Relaxed surfaces of Sr2Mg7 (R-3m)

Miller indices refer to the conventional cell with roughly a = 6.3 Å, c = 45.0 Å. A slab's termination, or an adsorbate's site, needn't be the most stable one. Unless it was free, the lattice is the bulk crystal's, which may come from another functional.

A (11-29) slab (112 Mg and 32 Sr atoms), relaxed in r2SCAN:
144
Lattice="10.9423 0 0 -3.6474 35.7265 0 0 0 26.1794" pbc="T T F"
Mg 7.346 0.384 7.913
Mg 7.31 12.361 7.939
Mg 1.853 6.238 8.042
Sr 1.757 14.031 8.618
Sr -0.036 31.716 8.567
Mg 6.476 35.338 8.888
Mg 0.985 35.365 8.925
Mg 5.586 2.61 9.022
Mg 9.099 2.583 9.032
Mg 4.602 5.572 8.954
Mg 10.054 5.562 8.983
Sr 1.872 2.73 9.082
Mg 0.095 8.522 9.103
Mg 3.591 8.513 9.115
Mg -0.935 11.504 9.108
Mg 4.587 11.519 9.062
Mg 7.395 32.305 9.145
Sr 7.313 8.665 9.158
Mg 9.116 14.577 9.162
Mg 2.659 17.599 9.189
Mg 8.423 17.618 9.16
Mg -2.755 29.224 9.192
Mg 2.763 29.16 9.154
Sr 3.77 32.839 9.204
Sr 5.544 15.384 9.317
Mg 3.756 20.416 9.312
Mg 7.169 20.377 9.31
Mg 2.678 23.324 9.307
Mg 8.245 23.328 9.332
Mg -1.706 26.227 9.291
Mg 1.668 26.19 9.308
Sr 0 20.609 9.432
Sr 5.464 26.306 9.365
Mg -1.754 34.601 10.199
Mg 7.325 4.807 10.296
Mg 1.827 10.728 10.346
Mg -0.023 28.47 10.447
Mg 0.031 16.726 10.499
Mg 5.465 22.581 10.602
Sr 7.276 12.288 11.367
Sr 5.487 30.041 11.386
Mg 0.012 0.973 11.536
Mg 0.965 33.73 11.546
Mg 3.711 0.97 11.565
Mg 4.562 3.939 11.595
Mg 10.064 3.931 11.606
Mg 5.446 6.882 11.625
Mg 1.845 30.712 11.643
Mg 6.4 33.751 11.636
Sr 7.333 1.026 11.733
Sr 1.832 6.838 11.739
Mg 9.167 6.885 11.656
Mg -0.924 9.838 11.734
Mg 4.577 9.831 11.707
Mg 3.66 12.899 11.687
Mg 2.776 15.877 11.75
Mg 8.193 15.892 11.831
Mg -2.759 27.606 11.848
Mg 2.747 27.604 11.83
Mg -1.853 18.82 11.901
Mg 1.842 18.821 11.893
Mg 2.712 21.734 11.946
Mg 8.192 21.724 11.938
Mg 3.586 24.666 11.905
Mg 7.32 24.675 11.946
Sr 5.468 18.871 12.043
Sr -0.02 24.598 11.983
Sr -1.797 31.323 12.102
Sr 0.001 13.46 12.153
Mg 1.841 3.062 12.931
Mg 3.671 32.917 12.967
Mg 7.293 8.922 13.07
Mg 5.472 15.074 13.109
Mg -0.017 20.935 13.249
Mg 5.447 26.806 13.212
Sr 1.823 10.536 14.026
Sr 7.298 5.126 14.137
Sr -0.027 28.4 14.077
Mg 4.574 2.273 14.241
Mg 10.054 2.263 14.233
Mg 1.799 35.048 14.233
Sr -1.804 35.125 14.196
Mg -0.019 5.176 14.287
Mg 3.677 5.177 14.279
Mg 4.573 8.105 14.348
Mg 0.935 32.118 14.331
Mg 6.372 32.12 14.349
Mg 5.532 35.057 14.274
Mg 9.99 8.12 14.429
Mg 2.747 14.158 14.446
Sr -0.009 17.158 14.441
Sr 5.433 22.971 14.447
Mg 9.105 11.098 14.492
Mg 8.189 14.165 14.472
Mg 3.599 17.111 14.523
Mg 2.719 25.972 14.543
Mg 7.274 29.011 14.536
Mg 7.32 17.114 14.555
Mg 2.702 20.065 14.574
Mg 8.204 20.058 14.585
Mg -1.888 23.026 14.615
Mg 1.812 23.023 14.643
Mg 8.154 25.993 14.634
Sr 5.49 11.709 14.812
Sr 3.632 29.682 14.793
Mg 7.301 1.416 15.577
Mg 1.793 7.27 15.68
Mg -1.801 31.253 15.733
Mg -0.003 13.269 15.834
Mg 5.441 19.189 15.884
Mg -0.069 25.122 15.981
Sr 1.824 3.387 16.748
Mg 4.521 0.669 16.848
Sr 3.655 33.418 16.815
Mg 10.088 0.673 16.872
Mg 5.597 3.62 16.869
Mg 9.009 3.581 16.868
Sr 7.222 8.613 16.862
Mg -0.118 33.496 16.889
Mg 7.451 33.533 16.872
Mg 4.342 6.378 17.019
Mg 10.107 6.397 16.991
Mg 3.65 9.42 17.017
Sr 5.453 15.332 17.022
Sr 5.348 26.884 16.976
Mg 1.723 27.418 17.034
Mg 0.932 30.499 16.987
Mg 6.355 30.563 17.025
Mg 2.759 12.493 17.071
Mg 8.179 12.478 17.117
Mg 1.729 15.475 17.077
Mg 9.175 15.484 17.065
Sr -0.048 21.267 17.097
Mg 3.667 21.414 17.147
Mg 2.712 18.434 17.197
Mg 8.164 18.425 17.225
Mg 7.18 21.386 17.157
Mg 2.643 24.385 17.292
Mg 8.133 24.358 17.255
Sr 0.066 9.966 17.561
Sr -1.788 28.007 17.612
Mg -0.029 17.759 18.137
Mg 5.456 11.636 18.24
Mg 5.42 23.613 18.267
